Relaxed structures: amorphous B47Al33Si20 oxide

A learned potential made each cell by melting and quenching, and DFT then relaxed it at 0 K.

A cell of the glass, with its volume free (Al12B18O61Si8), relaxed in r2SCAN+rVV10:
99
Lattice="10.9388 0 0 0 10.9388 0 0 0 10.9388" pbc="T T T"
O 7.578 7.517 0.069
O 4.343 2.845 0.215
O 0.059 3.199 0.334
O 9.702 0.385 0.562
O 3.761 9.27 0.75
O 2.366 1.64 0.923
O 2.024 7.71 0.993
Si 5.216 9.869 1.122
B 3.412 2.624 1.182
Si 1.201 2.688 1.325
O 2.372 3.85 1.488
Si 7.477 8.08 1.573
B 2.907 8.591 1.574
B 1.013 7.296 1.842
B 9.541 0.579 1.886
O 6.017 8.633 1.884
O 8.554 9.247 1.89
O 10.888 8.158 1.969
O 5.156 0.132 2.16
O 4.034 6.017 2.432
O 8.838 1.541 2.472
O 4.055 2.418 2.533
O 1.061 6.145 2.526
Al 2.509 5.21 2.604
O 7.936 6.877 2.584
O 0.493 2.203 2.718
O 10.415 10.673 2.746
Si 9.896 9.063 2.793
O 5.592 4.27 2.945
O 2.852 8.771 2.927
B 5.132 5.597 3.016
B 5.026 3.104 3.203
Al 4.287 0.783 3.481
Al 9.838 2.525 3.499
B 7.289 6.516 3.695
O 2.55 0.52 3.812
O 5.976 6.376 3.799
Al 0.762 0.581 3.919
O 9.214 4.042 3.934
O 2.576 4.445 4.184
O 5.397 2.262 4.296
O 9.532 8.532 4.255
Al 2.732 9.686 4.365
O 4.496 10.257 4.699
O 0.95 9.919 4.795
O 10.46 1.56 4.851
O 8.109 6.234 4.862
O 6.82 9.787 5.102
Si 8.393 4.574 5.182
B 2.573 5.31 5.204
B 5.483 9.443 5.207
O 6.992 3.785 5.298
B 6.278 2.604 5.395
O 3.642 6.16 5.402
Al 9.324 7.442 5.542
O 5.194 8.283 5.864
O 2.641 8.542 5.911
O 9.174 10.789 5.934
O 1.475 5.399 6.037
B 9.999 1.06 6.16
O 0.042 7.294 6.215
Al 0.922 8.93 6.234
Si 3.854 7.475 6.333
Si 7.892 9.94 6.299
O 6.328 1.772 6.414
O 9.283 4.811 6.505
B 0.756 6.186 6.834
O 8.503 8.435 6.815
O 0.272 0.795 6.88
O 9.104 1.99 6.905
O 7.124 10.603 7.599
Al 7.501 1.571 7.744
Al 9.266 3.568 7.73
O 0.501 9.561 7.783
O 3.832 7.082 7.858
B 0.239 10.887 7.944
O 7.578 3.359 8.219
O 6.078 5.249 8.245
O 0.763 6.003 8.165
B 6.362 3.98 8.546
Al 8.653 8.138 8.642
O 9.621 6.809 8.933
O 6.887 8.279 8.931
Al 4.631 6.021 8.982
O 10.305 3.552 9.051
O 10.773 0.46 9.164
O 5.534 3.094 9.201
B 10.752 6.124 9.161
O 8.028 0.945 9.434
Al 7.057 10.137 9.36
O 8.869 9.626 9.58
O 3.783 4.669 9.683
Si 9.415 0.211 9.949
B 4.479 3.565 10.007
B 6.518 7.542 10.093
B 10.777 4.053 10.206
O 0.027 5.41 10.329
O 5.367 6.951 10.266
O 6.023 10.213 10.699

A cell of the glass, with its volume free (Al12B18O61Si8), relaxed in r2SCAN+rVV10:
99
Lattice="10.7015 0 0 0 10.7015 0 0 0 10.7015" pbc="T T T"
O 0.664 8.365 0.025
O 5.412 0.357 0.153
B 5.028 1.782 0.181
B 6.797 8.25 0.446
O 1.249 5.761 0.781
O 5.48 8.473 0.827
O 8.026 1.492 1.013
B 8.725 6.855 1.026
O 7.415 7.157 1.005
O 4.297 2.312 1.175
Si 5.121 9.938 1.402
O 3.563 9.961 1.735
Al 3.423 3.521 2.026
B 1.647 6.049 2.022
O 9.52 6.932 2.094
Si 8.342 2.244 2.427
O 1.893 2.93 2.441
O 2.874 5.423 2.392
O 9.911 2.653 2.461
O 7.35 3.487 2.585
O 6.093 10.367 2.592
O 1.045 6.841 2.962
B 2.954 9.862 2.965
O 1.767 10.569 3.041
B 10.424 7.197 3.089
O 4.607 4.339 3.178
Si 0.567 2.793 3.311
B 3.766 5.445 3.512
O 8.056 1.13 3.573
Al 6.361 4.309 3.71
O 8.187 9.24 3.746
Si 7.166 10.508 3.803
O 6.864 5.956 3.955
O 3.521 9.223 4.005
B 1.271 0.297 4.227
O 9.969 7.763 4.235
O 0.722 1.53 4.35
O 0.448 4.141 4.251
B 8.665 8.186 4.446
O 3.785 6.196 4.58
B 6.932 6.589 5.13
O 6.165 3.537 5.219
O 6.382 10.605 5.178
B 10.236 4.196 5.268
O 9.327 3.151 5.366
O 7.892 7.547 5.397
O 1.403 10.212 5.365
Al 3.084 9.401 5.679
O 10.21 5.244 6.123
O 9.614 0.507 6.239
O 6.042 6.292 6.178
Al 4.181 6.817 6.178
O 3.697 0.229 6.345
O 2.422 7.836 6.442
Al 5.467 0.348 6.513
Si 9.134 1.997 6.501
O 4.743 8.567 6.509
Si 6.337 3.015 6.679
O 7.555 1.954 6.833
Al 0.356 10.491 6.795
O 5.106 2.013 7.085
Al 3.283 1.603 7.44
O 0.17 8.881 7.392
O 2.69 3.244 7.495
B 5.577 8.745 7.623
O 10.044 2.565 7.722
Al 9.931 5.783 7.679
O 3.87 5.97 7.652
Si 1.43 7.961 7.74
O 1.506 0.662 7.842
O 6.554 4.178 7.794
Al 6.502 6.125 7.928
O 5.893 10.104 7.992
O 6.115 7.783 8.334
O 8.299 6.085 8.355
O 0.651 6.625 8.44
B 2.403 3.668 8.741
B 4.111 5.377 8.82
O 2.276 8.59 8.986
B 2.116 0.509 9.111
O 3.34 1.069 9.148
O 9.947 4.657 9.126
Si 10.454 3.066 9.176
O 8.01 0.954 9.414
O 3.203 4.559 9.447
O 5.376 5.505 9.41
O 1.318 3.201 9.456
Al 6.324 3.996 9.587
Al 6.729 10.516 9.581
B 8.684 5.359 9.651
O 5.649 2.493 9.931
B 1.463 9.168 10.014
O 1.493 10.521 10.121
O 7.792 4.545 10.26
Al 0.418 6.709 10.319
O 9.775 2.254 10.352
O 7.431 9.148 10.38
B 8.597 1.545 10.474
O 9.342 6.395 10.538

A cell of the glass, with its volume free (Al13B17O61Si8), relaxed in r2SCAN+rVV10:
99
Lattice="10.9478 0 0 0 10.9478 0 0 0 10.9478" pbc="T T T"
B 7.738 2.521 0.048
O 5.86 9.366 0.095
O 2.425 2.939 0.213
O 9.423 5.38 0.441
O 4.5 7.432 0.48
B 5.244 4.533 0.572
O 6.465 5.027 0.562
Si 10.848 6.31 0.631
O 8.59 10.073 0.642
B 5.379 8.399 0.923
O 1.053 5.315 1.107
Al 7.798 6.047 1.085
Al 1.12 3.603 1.323
O 7.716 2.691 1.447
O 4.902 3.441 1.365
O 10.592 2.818 1.468
Al 3.411 2.429 1.63
O 10.351 7.464 1.646
B 9.224 10.372 1.743
O 3.882 0.854 1.991
O 5.881 8.228 2.194
Al 9.237 2.431 2.366
O 10.229 9.653 2.471
O 9.221 0.594 2.559
Al 6.292 3.033 2.57
B 10.792 8.357 2.555
O 2.142 3.044 2.676
B 4.948 0.556 2.797
O 7.884 6.054 2.78
B 6.13 9.319 3.024
O 5.838 1.515 3.185
O 5.092 10.187 3.153
B 10.281 0.084 3.548
O 6.223 4.47 3.472
O 0.789 8.131 3.467
O 0.479 0.754 3.616
O 7.341 9.469 3.596
B 7.046 5.509 3.716
O 8.769 3.243 3.814
Al 1.367 2.228 4.048
O 0.226 3.326 4.761
B 1.075 7.912 4.797
O 9.75 10.479 4.78
Al 8.376 9.3 4.917
O 2.723 1.753 5.026
O 7.087 6.038 5.011
O 9.203 7.757 5.005
Si 9.659 3.659 5.11
O 1.465 6.621 5.114
O 9.478 5.204 5.68
Si 8.481 6.491 5.683
O 1.057 8.898 5.719
Al 0.105 10.303 6.006
O 7.041 0.971 6.201
O 9.101 2.747 6.341
B 1.538 6.012 6.312
O 5.288 10.266 6.303
O 1.908 4.691 6.388
O 0.808 0.809 6.546
Si 2.345 1.296 6.501
O 7.874 9.469 6.581
B 6.086 0.242 6.889
B 4.05 9.991 6.863
O 3.247 0.13 7.141
Si 8.004 1.922 7.113
O 8.009 7.127 7.222
O 3.671 8.729 7.151
O 2.431 2.598 7.51
B 2.205 3.917 7.462
O 1.285 6.711 7.506
B 7.886 8.529 7.494
O 10.315 9.959 7.662
O 7 2.815 8.027
Al 2.389 8.095 8.083
O 8.84 0.963 8.168
O 5.885 0.501 8.254
B 9.8 0.131 8.458
O 2.363 4.532 8.719
B 0.34 9.957 8.805
O 7.722 8.688 8.862
O 1.436 9.292 8.886
Si 6.011 1.945 8.996
O 8.239 5.306 9.078
Al 1.105 5.822 9.109
O 5.625 6.686 9.064
Al 7.368 6.784 9.105
O 4.621 2.651 9.26
O 10.816 4.523 9.271
O 2.939 6.95 9.345
O 10.632 10.933 9.558
Al 3.33 3.571 9.828
Si 9.339 4.511 9.883
Si 4.371 6.64 10.035
O 0.299 6.956 10.171
O 8.758 3.049 10.277
O 6.742 1.781 10.454
O 4.231 5.005 10.622
Al 7.51 9.083 10.632
O 7.715 7.343 10.874

A cell of the glass, with its volume free (Al12B18O61Si8), relaxed in r2SCAN+rVV10:
99
Lattice="10.7519 0 0 0 10.7519 0 0 0 10.7519" pbc="T T T"
O 8.207 6.649 0.088
O 2.83 0.415 0.225
O 3.794 4.838 0.344
O 8.426 4.067 0.372
Al 9.786 3.068 0.508
O 4.962 9.164 0.545
O 1.852 9.045 0.796
O 8.303 9.639 0.788
Si 7.798 5.368 1.046
B 7.776 1.443 1.123
O 0.566 3.477 1.138
O 6.195 5.363 1.116
B 2.51 10.173 1.137
O 1.264 6.442 1.17
O 9.142 1.63 1.392
Si 4.835 4.549 1.533
O 5.284 2.989 1.589
B 4.845 8.807 1.817
B 1.368 2.695 1.908
Al 2.154 7.719 1.851
B 8.916 9.176 1.909
O 6.897 1.363 2.153
O 3.969 7.742 2.168
B 5.638 1.902 2.267
O 2.654 2.846 2.284
O 0.897 1.458 2.443
O 2.903 10.377 2.414
O 8.469 5.505 2.519
O 8.412 8.061 2.534
O 9.995 9.804 2.451
Al 10.093 0.741 2.663
O 5.559 9.406 2.826
O 4.31 5.087 2.936
Al 2.742 1.25 3.098
O 4.8 1.237 3.173
Si 8.866 6.802 3.416
Al 3.965 6.618 3.581
O 10.509 6.818 3.562
O 2.117 7.053 3.621
Si 5.372 10.565 3.923
O 9.29 1.234 4.074
B 0.911 6.658 4.207
O 6.791 0.185 4.577
O 2.462 0.881 4.758
O 8.166 6.762 4.822
O 4.841 7.019 4.948
Si 8.096 0.993 5.048
O 4.333 10.179 5.08
O 9.499 4.097 5.417
B 3.041 10.631 5.435
O 7.58 2.53 5.499
O 0.963 6.163 5.515
B 8.237 3.833 5.712
O 8.611 0.198 6.349
B 4.988 7.275 6.268
Al 10.482 5.09 6.449
O 7.345 4.573 6.465
Al 7.825 6.899 6.489
O 2.454 10.026 6.501
O 3.078 5.064 6.728
Al 2.31 6.585 6.725
O 6.154 7.174 6.927
O 3.731 7.627 6.9
O 8.595 8.563 6.938
B 9.074 9.824 6.877
O 2.66 2.417 7.042
O 5.017 2.354 6.962
Al 6.552 3.029 6.979
O 9.496 6.329 7.23
O 10.486 9.677 7.282
B 3.868 1.953 7.521
O 0.755 4.201 7.533
Si 2.355 3.911 7.57
O 1.336 7.681 7.746
O 0.066 1.177 7.758
Al 10.254 7.867 7.816
Al 2.831 8.933 7.843
B 0.564 10.659 7.8
O 7.56 2.362 8.169
O 3.806 1.096 8.611
O 1.562 10.298 8.724
B 0.183 1.873 8.926
O 8.571 10.651 8.948
O 3.174 3.873 9.016
Si 8.229 1.434 9.226
O 3.941 9.108 9.161
O 9.372 8.075 9.421
O 6.351 8.96 9.417
Si 2.488 0.755 9.475
O 1.349 1.952 9.591
O 9.754 2.249 9.59
O 1.945 5.633 9.794
B 5.087 9.049 9.892
Al 7.978 9.265 9.892
B 2.996 4.772 10.019
O 10.459 6.111 10.152
B 9.364 6.905 10.194
O 7.359 1.495 10.595
B 0.996 6.078 10.675
